Relaxed structures from a DFT study of Pb on Re's site at the I2 stacking fault on (0001) in Re (P63/mmc)

They can include metastable forms and reference structures, such as a clean host or a free molecule. Learned potentials proposed many of the starting structures, and made any amorphous part.

A guest at one site (PbRe143), relaxed in r2SCAN:
144
Lattice="8.2762 -4.7783 0 0 9.5565 0 -1.3794 -0.7964 26.7764" pbc="T T T"
Re 6.897 -3.982 2.203
Re 2.758 -1.593 2.205
Re 5.516 -1.594 2.24
Re 4.136 0.796 2.203
Re 6.896 0.796 2.203
Re 0 3.185 2.205
Re 2.758 3.184 2.203
Re 5.517 3.185 2.243
Re 1.377 5.574 2.24
Re 4.137 5.574 2.203
Re 0 7.964 2.203
Re 1.379 0.796 2.259
Re 4.135 -2.389 4.441
Re 6.903 -2.39 4.434
Re -0.005 -0.003 4.44
Re 2.768 -0.002 4.44
Re 5.519 0.007 4.437
Re 1.383 2.399 4.44
Re 4.137 2.389 4.437
Re 6.906 2.388 4.438
Re -0.001 4.775 4.441
Re 2.766 4.776 4.437
Re 5.521 4.786 4.438
Re 1.382 7.173 4.434
Re 5.518 -1.595 6.64
Re 1.379 0.796 6.63
Re 5.517 3.185 6.638
Re 1.378 5.576 6.64
Re 6.889 -3.98 6.706
Re 2.761 -1.601 6.706
Re 4.145 0.796 6.705
Re 6.895 0.797 6.666
Re -0.006 3.191 6.706
Re 2.762 3.192 6.705
Re 4.137 5.573 6.666
Re -0.003 7.956 6.706
Re -0.019 -0.011 8.807
Re 2.781 -0.011 8.805
Re 1.381 2.414 8.805
Re 4.172 -2.395 8.895
Re 6.912 -2.397 8.919
Re 5.544 -0.022 8.895
Re 4.127 2.383 8.913
Re 6.867 2.382 8.895
Re 0.011 4.81 8.895
Re 2.753 4.812 8.895
Re 5.496 4.756 8.895
Re 1.381 7.185 8.919
Re 6.782 -3.984 11.129
Re 2.813 -1.689 11.13
Re 4.251 0.795 11.126
Re -0.057 3.28 11.13
Re 2.814 3.284 11.126
Re -0.06 7.865 11.129
Re 5.527 -1.599 11.187
Pb 1.38 0.797 11.181
Re 6.897 0.794 11.153
Re 5.503 3.177 11.189
Re 1.378 5.586 11.187
Re 4.136 5.577 11.153
Re 5.482 -3.17 13.398
Re 4.098 -0.772 13.357
Re 6.867 -0.776 13.399
Re 5.554 1.607 13.398
Re 1.381 3.935 13.357
Re 4.169 4.006 13.398
Re 6.937 4.005 13.355
Re -0.004 6.332 13.398
Re 2.762 6.335 13.399
Re 1.378 -0.874 13.518
Re -0.068 1.63 13.518
Re 2.828 1.633 13.523
Re 4.131 -2.385 15.619
Re 6.887 -2.388 15.634
Re -0.004 -0.002 15.642
Re 2.756 -0.003 15.648
Re 5.506 -0.002 15.626
Re 1.375 2.388 15.648
Re 4.142 2.391 15.63
Re 6.897 2.394 15.628
Re 0 4.77 15.619
Re 2.751 4.769 15.626
Re 5.522 4.776 15.628
Re 1.375 7.158 15.634
Re 5.515 -3.188 17.868
Re 1.378 -0.8 17.867
Re 4.146 -0.801 17.879
Re 6.902 -0.792 17.866
Re -0.003 1.594 17.867
Re 2.762 1.595 17.867
Re 5.518 1.59 17.869
Re 1.38 3.991 17.879
Re 4.136 3.983 17.869
Re 6.89 3.978 17.877
Re -0.004 6.37 17.868
Re 2.765 6.373 17.866
Re 4.133 -2.391 20.091
Re 6.891 -2.389 20.079
Re -0.002 -0.001 20.094
Re 2.756 0 20.073
Re 5.514 -0.001 20.076
Re 1.378 2.387 20.073
Re 4.14 2.391 20.097
Re 6.897 2.388 20.076
Re -0.004 4.775 20.091
Re 2.757 4.776 20.076
Re 5.516 4.779 20.076
Re 1.377 7.163 20.079
Re 5.52 -3.185 22.318
Re 1.384 -0.797 22.321
Re 4.14 -0.792 22.315
Re 6.896 -0.797 22.32
Re 0.002 1.597 22.321
Re 2.759 1.593 22.322
Re 5.523 1.593 22.32
Re 1.384 3.982 22.315
Re 4.141 3.986 22.32
Re 6.896 3.982 22.317
Re 0.002 6.373 22.318
Re 2.758 6.371 22.32
Re 4.136 -2.391 24.52
Re 6.896 -2.391 24.546
Re -0.001 -0.001 24.518
Re 2.756 -0.001 24.55
Re 5.514 -0.001 24.544
Re 1.378 2.387 24.55
Re 4.137 2.389 24.518
Re 6.896 2.388 24.55
Re -0.003 4.777 24.52
Re 2.756 4.776 24.544
Re 5.516 4.778 24.55
Re 1.377 7.167 24.546
Re 2.765 -3.18 26.766
Re 5.516 -3.181 26.77
Re -1.372 -0.792 26.762
Re 1.378 -0.792 26.762
Re 4.142 -0.798 26.769
Re 0.003 1.59 26.762
Re 2.766 1.597 26.768
Re 5.517 1.597 26.768
Re -1.372 3.984 26.766
Re 1.38 3.986 26.769
Re 4.142 3.98 26.768
Re 0.003 6.367 26.77

A guest at one site (PbRe143), relaxed in r2SCAN:
144
Lattice="8.2762 -4.7783 0 0 9.5565 0 -1.3794 -0.7964 26.7764" pbc="T T T"
Re 4.141 -2.389 0.011
Re 0.002 0.001 0.03
Re 4.138 2.389 0.012
Re 0.002 4.781 0.011
Re 6.887 -3.978 2.214
Re 2.754 -1.592 2.204
Re 5.518 -1.592 2.213
Re 1.387 0.801 2.212
Re 4.138 0.792 2.213
Re 6.892 0.796 2.213
Re -0.002 3.181 2.204
Re 2.755 3.188 2.213
Re 5.519 3.186 2.204
Re 1.38 5.575 2.213
Re 4.135 5.57 2.213
Re -0.002 7.954 2.214
Re 4.133 -2.382 4.428
Re 0.001 0.001 4.365
Re 5.52 0.002 4.448
Re 4.148 2.395 4.429
Re 0.003 4.77 4.428
Re 2.762 4.779 4.448
Re 6.897 -2.383 4.47
Re 2.766 0.001 4.471
Re 1.384 2.394 4.471
Re 6.897 2.387 4.471
Re 5.515 4.78 4.471
Re 1.385 7.164 4.47
Re 6.875 -3.967 6.584
Re 1.404 0.811 6.585
Re 0.002 7.938 6.584
Re 2.765 -1.594 6.703
Re 5.507 -1.589 6.676
Re 4.148 0.803 6.674
Re 6.899 0.785 6.674
Re 0.002 3.191 6.703
Re 2.769 3.191 6.674
Re 5.513 3.183 6.702
Re 1.378 5.564 6.676
Re 4.129 5.582 6.674
Re 4.117 -2.372 8.922
Re 6.838 -2.342 8.898
Pb 0.003 0.002 8.936
Re 2.833 0.033 8.898
Re 5.522 0.001 8.91
Re 6.892 2.315 8.897
Re 1.445 2.437 8.898
Re 4.167 2.406 8.921
Re 0.004 4.751 8.922
Re 2.762 4.782 8.91
Re 5.451 4.811 8.897
Re 1.391 7.093 8.898
Re 2.733 -1.576 11.145
Re 0.002 3.155 11.145
Re 5.542 3.2 11.146
Re 5.501 -1.582 11.164
Re 4.159 0.805 11.164
Re 6.896 0.775 11.163
Re 2.776 3.199 11.164
Re 1.38 5.555 11.164
Re 4.119 5.584 11.163
Re 6.833 -3.944 11.262
Re 1.447 0.835 11.263
Re 0 7.889 11.262
Re 5.506 -3.181 13.396
Re 1.393 -0.803 13.417
Re 4.135 -0.799 13.375
Re 6.904 -0.8 13.368
Re 0.001 1.608 13.417
Re 2.771 1.6 13.39
Re 5.517 1.599 13.377
Re 1.376 3.981 13.375
Re 4.143 3.979 13.377
Re 6.885 3.975 13.405
Re -0.002 6.359 13.396
Re 2.759 6.379 13.368
Re 6.893 -2.387 15.639
Re -0.002 -0.001 15.644
Re 2.758 0.002 15.638
Re 5.516 -0.001 15.639
Re 1.38 2.388 15.638
Re 6.896 2.389 15.638
Re 2.757 4.777 15.639
Re 5.517 4.778 15.638
Re 1.379 7.163 15.639
Re 4.133 -2.39 15.652
Re 4.137 2.389 15.652
Re -0.003 4.774 15.652
Re 5.52 -3.187 17.843
Re 1.381 -0.797 17.845
Re 4.142 -0.797 17.845
Re 0.001 1.594 17.845
Re 5.515 1.591 17.844
Re 1.381 3.985 17.845
Re 4.136 3.981 17.844
Re 0 6.374 17.843
Re 6.898 -0.795 17.861
Re 2.756 1.591 17.864
Re 6.896 3.981 17.867
Re 2.76 6.371 17.861
Re 4.137 -2.39 20.084
Re 6.894 -2.394 20.086
Re 0 0 20.079
Re 2.754 -0.005 20.087
Re 5.511 0 20.087
Re 1.373 2.388 20.087
Re 4.139 2.39 20.082
Re 6.894 2.384 20.087
Re -0.001 4.777 20.084
Re 2.756 4.773 20.087
Re 5.512 4.778 20.087
Re 1.374 7.167 20.086
Re 5.518 -3.187 22.319
Re 1.379 -0.795 22.321
Re 4.139 -0.797 22.314
Re 6.898 -0.797 22.29
Re 0.001 1.592 22.321
Re 2.758 1.593 22.292
Re 5.517 1.594 22.32
Re 1.38 3.983 22.314
Re 4.139 3.981 22.32
Re 6.896 3.982 22.285
Re -0.001 6.372 22.319
Re 2.759 6.373 22.29
Re 4.131 -2.394 24.538
Re 6.893 -2.386 24.54
Re -0.007 -0.004 24.536
Re 2.755 0.001 24.535
Re 5.516 -0.004 24.536
Re 1.378 2.386 24.535
Re 4.129 2.384 24.543
Re 6.893 2.391 24.533
Re -0.008 4.775 24.538
Re 2.754 4.779 24.536
Re 5.517 4.773 24.533
Re 1.381 7.163 24.54
Re 5.519 -3.184 26.751
Re 1.382 -0.796 26.751
Re 4.141 -0.795 26.756
Re 0.001 1.595 26.751
Re 5.518 1.594 26.75
Re 1.382 3.983 26.756
Re 4.14 3.982 26.75
Re 0.002 6.372 26.751

A guest at one site (PbRe143), relaxed in r2SCAN:
144
Lattice="8.2762 -4.7783 0 0 9.5565 0 -1.3794 -0.7964 26.7764" pbc="T T T"
Re 6.889 -3.986 2.241
Re 2.76 -1.598 2.241
Re 5.523 -1.599 2.212
Re 1.377 0.795 2.158
Re 4.141 0.793 2.241
Re 6.894 0.795 2.222
Re -0.003 3.189 2.241
Re 2.757 3.19 2.241
Re 5.506 3.179 2.211
Re 1.377 5.582 2.212
Re 4.136 5.573 2.222
Re -0.007 7.959 2.241
Re 4.151 -2.397 4.44
Re -0.03 -0.017 4.352
Re 2.788 -0.016 4.354
Re 5.532 -0.006 4.441
Re 1.38 2.423 4.354
Re 6.885 2.381 4.44
Re 0 4.794 4.44
Re 2.761 4.794 4.441
Re 5.504 4.772 4.44
Re 6.896 -2.388 4.47
Re 4.142 2.391 4.469
Re 1.38 7.166 4.47
Re 6.822 -4.014 6.691
Re 2.82 -1.641 6.691
Re 5.547 -1.612 6.698
Pb 1.378 0.795 6.667
Re 4.208 0.764 6.692
Re 6.895 0.794 6.692
Re 5.484 3.166 6.698
Re -0.011 3.262 6.691
Re 2.766 3.262 6.692
Re 1.378 5.61 6.698
Re 4.136 5.574 6.692
Re -0.065 7.915 6.691
Re 4.147 -2.392 8.918
Re 6.903 -2.391 8.901
Re 5.528 -0.003 8.919
Re 4.137 2.389 8.903
Re 6.891 2.385 8.919
Re 0.002 4.788 8.918
Re 2.761 4.789 8.919
Re 5.511 4.775 8.919
Re 1.381 7.174 8.901
Re -0.025 -0.014 8.995
Re 2.785 -0.013 8.995
Re 1.382 2.419 8.995
Re 6.895 -3.987 11.151
Re 2.761 -1.591 11.15
Re 5.532 -1.601 11.166
Re 1.38 0.797 11.229
Re 4.138 0.793 11.151
Re 6.897 0.797 11.167
Re 0.002 3.187 11.15
Re 2.756 3.187 11.151
Re 5.502 3.177 11.166
Re 1.379 5.591 11.166
Re 4.138 5.574 11.167
Re -0.005 7.965 11.151
Re 5.516 -3.186 13.394
Re 1.379 -0.802 13.393
Re 4.14 -0.797 13.382
Re 6.897 -0.794 13.392
Re -0.005 1.596 13.393
Re 2.766 1.597 13.396
Re 5.52 1.593 13.393
Re 1.38 3.984 13.382
Re 4.139 3.984 13.393
Re 6.896 3.981 13.382
Re -0.001 6.369 13.394
Re 2.761 6.37 13.392
Re 4.136 -2.39 15.635
Re 6.892 -2.388 15.635
Re -0.001 -0.001 15.635
Re 2.757 0 15.627
Re 5.514 -0.002 15.63
Re 1.378 2.388 15.627
Re 4.141 2.391 15.642
Re 6.895 2.389 15.63
Re -0.002 4.777 15.635
Re 2.755 4.777 15.63
Re 5.517 4.777 15.63
Re 1.378 7.162 15.635
Re 5.52 -3.185 17.845
Re 1.382 -0.796 17.848
Re 4.14 -0.794 17.849
Re 6.899 -0.796 17.848
Re 0.002 1.595 17.848
Re 2.76 1.593 17.849
Re 5.521 1.593 17.847
Re 1.383 3.982 17.849
Re 4.14 3.985 17.847
Re 0.002 6.372 17.845
Re 2.76 6.372 17.848
Re 6.897 3.982 17.852
Re 4.139 -2.391 20.073
Re 6.897 -2.391 20.088
Re 0 0 20.069
Re 2.757 -0.001 20.088
Re 5.516 -0.002 20.083
Re 1.378 2.389 20.088
Re 4.137 2.389 20.073
Re 6.895 2.388 20.088
Re -0.002 4.78 20.073
Re 2.757 4.778 20.083
Re 5.516 4.777 20.088
Re 1.378 7.168 20.088
Re 5.517 -3.182 22.308
Re 1.38 -0.793 22.299
Re 4.142 -0.796 22.302
Re 6.902 -0.794 22.301
Re 0.003 1.592 22.299
Re 2.765 1.596 22.304
Re 5.518 1.595 22.303
Re 1.381 3.985 22.302
Re 4.14 3.981 22.303
Re 6.902 3.985 22.296
Re 0.003 6.369 22.308
Re 2.763 6.374 22.301
Re 6.894 -2.39 24.531
Re 2.757 0 24.53
Re 5.515 -0.003 24.533
Re 1.378 2.387 24.53
Re 6.894 2.387 24.531
Re 2.755 4.777 24.533
Re 5.515 4.777 24.531
Re 1.377 7.165 24.531
Re 4.134 -2.39 24.554
Re -0.003 -0.002 24.57
Re 4.137 2.388 24.554
Re -0.003 4.776 24.554
Re 5.521 -3.185 26.746
Re 2.759 1.593 26.75
Re 0.002 6.374 26.746
Re 1.388 -0.798 26.757
Re 4.141 -0.793 26.755
Re 6.896 -0.796 26.757
Re 0.003 1.601 26.757
Re 5.521 1.592 26.754
Re 1.384 3.983 26.755
Re 4.14 3.985 26.754
Re 6.894 3.98 26.759
Re 2.759 6.371 26.757

A guest at one site (PbRe143), relaxed in r2SCAN:
144
Lattice="8.2762 -4.7783 0 0 9.5565 0 -1.3794 -0.7964 26.7764" pbc="T T T"
Re 6.898 -2.389 0.01
Re 4.139 2.39 0.007
Re 1.38 7.168 0.01
Re 6.823 -4.02 2.229
Re 2.821 -1.637 2.23
Re 5.546 -1.612 2.225
Pb 1.376 0.795 2.218
Re 4.205 0.759 2.23
Re 6.895 0.793 2.229
Re 5.482 3.165 2.225
Re -0.007 3.261 2.23
Re 2.76 3.262 2.23
Re 1.377 5.609 2.225
Re 4.134 5.575 2.229
Re -0.07 7.918 2.229
Re 6.899 -2.389 4.442
Re 4.141 2.391 4.445
Re 1.381 7.17 4.442
Re 4.152 -2.394 4.468
Re -0.024 -0.014 4.549
Re 2.785 -0.012 4.549
Re 5.531 -0.007 4.467
Re 1.382 2.417 4.549
Re 6.886 2.383 4.467
Re 0.002 4.793 4.468
Re 2.76 4.794 4.467
Re 5.507 4.772 4.467
Re 6.891 -3.987 6.675
Re 2.763 -1.596 6.675
Re 5.527 -1.598 6.706
Re 4.142 0.791 6.676
Re 6.897 0.796 6.697
Re -0.001 3.191 6.675
Re 2.756 3.192 6.676
Re 5.506 3.179 6.706
Re 1.379 5.586 6.706
Re 4.138 5.575 6.697
Re -0.007 7.962 6.675
Re 1.379 0.796 6.767
Re 4.141 -2.389 8.922
Re 6.903 -2.388 8.927
Re -0.003 -0.002 8.922
Re 2.768 -0.002 8.923
Re 5.521 0.003 8.921
Re 1.383 2.398 8.923
Re 4.14 2.39 8.927
Re 6.901 2.39 8.922
Re 0.002 4.781 8.922
Re 2.763 4.78 8.921
Re 5.52 4.782 8.922
Re 1.383 7.173 8.927
Re 5.518 -1.591 11.149
Re 1.381 0.797 11.136
Re 5.52 3.187 11.149
Re 1.381 5.574 11.149
Re 6.895 -3.982 11.169
Re 2.761 -1.593 11.171
Re 4.142 0.798 11.169
Re 6.898 0.796 11.164
Re 0.001 3.188 11.171
Re 2.762 3.188 11.169
Re 4.139 5.576 11.164
Re -0.001 7.963 11.169
Re 5.518 -3.183 13.377
Re 1.38 -0.793 13.38
Re 4.141 -0.795 13.382
Re 6.897 -0.798 13.381
Re 0.003 1.592 13.38
Re 2.76 1.593 13.381
Re 5.52 1.595 13.379
Re 1.382 3.983 13.382
Re 4.142 3.983 13.379
Re 6.896 3.981 13.383
Re 0.002 6.37 13.377
Re 2.757 6.372 13.381
Re 4.138 -2.391 15.626
Re 6.898 -2.391 15.631
Re -0.001 -0.001 15.622
Re 2.758 -0.002 15.633
Re 5.516 0.001 15.629
Re 1.377 2.389 15.633
Re 4.135 2.387 15.625
Re 6.896 2.388 15.633
Re -0.002 4.779 15.626
Re 2.759 4.777 15.629
Re 5.516 4.778 15.633
Re 1.378 7.169 15.631
Re 5.518 -3.183 17.844
Re 1.38 -0.793 17.835
Re 4.141 -0.796 17.839
Re 6.9 -0.795 17.836
Re 0.003 1.591 17.835
Re 2.762 1.595 17.842
Re 5.518 1.594 17.839
Re 1.381 3.984 17.839
Re 4.139 3.982 17.839
Re 6.899 3.983 17.832
Re 0.002 6.37 17.844
Re 2.761 6.373 17.836
Re 4.134 -2.39 20.086
Re 6.894 -2.391 20.072
Re -0.002 -0.001 20.104
Re 2.758 0 20.072
Re 5.516 -0.002 20.075
Re 1.379 2.388 20.072
Re 4.136 2.388 20.087
Re 6.895 2.388 20.072
Re -0.003 4.776 20.086
Re 2.756 4.778 20.075
Re 5.515 4.777 20.072
Re 1.377 7.166 20.072
Re 5.519 -3.185 22.283
Re 1.385 -0.798 22.296
Re 4.14 -0.794 22.294
Re 6.896 -0.797 22.297
Re 0.002 1.598 22.296
Re 2.76 1.593 22.288
Re 5.52 1.592 22.294
Re 1.382 3.983 22.294
Re 4.139 3.984 22.294
Re 6.894 3.98 22.299
Re 0.002 6.372 22.283
Re 2.758 6.371 22.297
Re 4.143 -2.396 24.532
Re -0.003 -0.001 24.478
Re 5.514 -0.003 24.534
Re 4.125 2.381 24.533
Re -0.004 4.786 24.532
Re 2.754 4.776 24.534
Re 6.892 -2.387 24.553
Re 2.759 -0.005 24.554
Re 1.375 2.392 24.554
Re 6.888 2.384 24.554
Re 5.509 4.773 24.554
Re 1.378 7.162 24.553
Re 1.409 -0.812 26.672
Re 0.002 1.626 26.672
Re 6.866 3.964 26.671
Re 4.153 -0.803 26.757
Re 6.896 -0.783 26.754
Re 5.506 1.584 26.756
Re 1.381 3.998 26.757
Re 4.125 3.977 26.756
Re 2.77 6.363 26.754

A guest at one site (PbRe143), relaxed in r2SCAN:
144
Lattice="8.2762 -4.7783 0 0 9.5565 0 -1.3794 -0.7964 26.7764" pbc="T T T"
Re 4.111 -2.37 -0.003
Pb 0.003 0.002 0.004
Re 4.173 2.409 -0.002
Re 0.003 4.745 -0.003
Re 2.756 -1.594 2.209
Re 5.506 -1.586 2.242
Re 4.151 0.8 2.239
Re 6.895 0.781 2.24
Re -0.002 3.184 2.209
Re 2.769 3.195 2.239
Re 5.516 3.184 2.213
Re 1.38 5.561 2.242
Re 4.124 5.581 2.24
Re 6.867 -3.967 2.327
Re 1.41 0.814 2.328
Re -0.002 7.93 2.327
Re 6.896 -2.384 4.446
Re 2.765 0.004 4.445
Re 1.386 2.393 4.445
Re 6.899 2.385 4.445
Re 5.515 4.782 4.445
Re 1.383 7.164 4.446
Re 4.131 -2.383 4.463
Re 0 0 4.514
Re 5.52 0.001 4.464
Re 4.149 2.396 4.462
Re 0.002 4.769 4.463
Re 2.761 4.78 4.464
Re 6.893 -3.98 6.701
Re 2.758 -1.594 6.715
Re 5.517 -1.592 6.702
Re 1.382 0.798 6.698
Re 4.137 0.795 6.704
Re 6.895 0.796 6.703
Re -0.001 3.186 6.715
Re 2.757 3.186 6.704
Re 5.516 3.184 6.711
Re 1.379 5.574 6.702
Re 4.137 5.574 6.703
Re -0.001 7.959 6.701
Re 4.141 -2.388 8.907
Re 6.899 -2.386 8.914
Re 0.001 0.001 8.891
Re 2.761 0.001 8.914
Re 5.519 0.001 8.914
Re 1.381 2.391 8.914
Re 4.138 2.389 8.905
Re 6.897 2.39 8.914
Re 0.002 4.781 8.907
Re 2.76 4.779 8.914
Re 5.519 4.778 8.914
Re 1.383 7.168 8.914
Re 6.898 -3.982 11.165
Re 2.759 -1.592 11.158
Re 5.517 -1.595 11.164
Re 1.38 0.796 11.168
Re 4.138 0.795 11.163
Re 6.896 0.797 11.164
Re 0.001 3.186 11.158
Re 2.757 3.186 11.163
Re 5.513 3.183 11.158
Re 1.377 5.575 11.164
Re 4.138 5.574 11.164
Re 0 7.965 11.165
Re 5.519 -3.189 13.384
Re 1.379 -0.796 13.384
Re 4.138 -0.797 13.381
Re 6.897 -0.798 13.371
Re 0 1.592 13.384
Re 2.759 1.593 13.373
Re 5.518 1.593 13.384
Re 1.379 3.982 13.381
Re 4.139 3.982 13.384
Re 6.894 3.98 13.364
Re -0.003 6.374 13.384
Re 2.757 6.372 13.371
Re 4.135 -2.392 15.621
Re 6.893 -2.388 15.624
Re -0.005 -0.003 15.617
Re 2.755 0 15.622
Re 5.516 -0.002 15.621
Re 1.378 2.386 15.622
Re 4.131 2.385 15.624
Re 6.894 2.391 15.617
Re -0.004 4.777 15.621
Re 2.756 4.778 15.621
Re 5.518 4.775 15.617
Re 1.379 7.164 15.624
Re 5.52 -3.184 17.832
Re 1.381 -0.796 17.832
Re 4.14 -0.796 17.837
Re 0.001 1.594 17.832
Re 5.517 1.593 17.833
Re 1.38 3.983 17.837
Re 4.138 3.982 17.833
Re 0.002 6.372 17.832
Re 6.898 -0.795 17.856
Re 2.758 1.593 17.856
Re 6.898 3.982 17.877
Re 2.76 6.371 17.856
Re 4.138 -2.389 20.068
Re 6.894 -2.394 20.059
Re 0.005 0.003 20.071
Re 2.757 -0.004 20.066
Re 5.513 0 20.066
Re 1.375 2.389 20.066
Re 4.139 2.389 20.062
Re 6.895 2.382 20.069
Re 0 4.778 20.068
Re 2.756 4.775 20.066
Re 5.51 4.78 20.069
Re 1.374 7.167 20.059
Re 6.898 3.982 22.231
Re 5.516 -3.181 22.324
Re 1.386 -0.791 22.324
Re 4.14 -0.796 22.303
Re 6.898 -0.807 22.289
Re 0.008 1.596 22.324
Re 2.771 1.6 22.29
Re 5.52 1.588 22.323
Re 1.381 3.983 22.303
Re 4.136 3.987 22.323
Re 0.003 6.368 22.324
Re 2.75 6.377 22.289
Re 0.025 0.014 24.448
Re 6.893 2.36 24.449
Re 5.491 4.79 24.449
Re 4.124 -2.384 24.526
Re 2.769 0.005 24.53
Re 5.516 -0.015 24.53
Re 1.389 2.396 24.53
Re -0.003 4.764 24.526
Re 2.745 4.785 24.53
Re 6.895 -2.39 24.557
Re 4.133 2.386 24.553
Re 1.377 7.166 24.557
Re 5.456 -3.142 26.765
Re 1.452 -0.758 26.766
Re 4.142 -0.797 26.767
Re 5.517 1.517 26.765
Re 0.07 1.637 26.766
Re 1.381 3.986 26.767
Re 4.072 4.02 26.765
Re 0.007 6.296 26.765
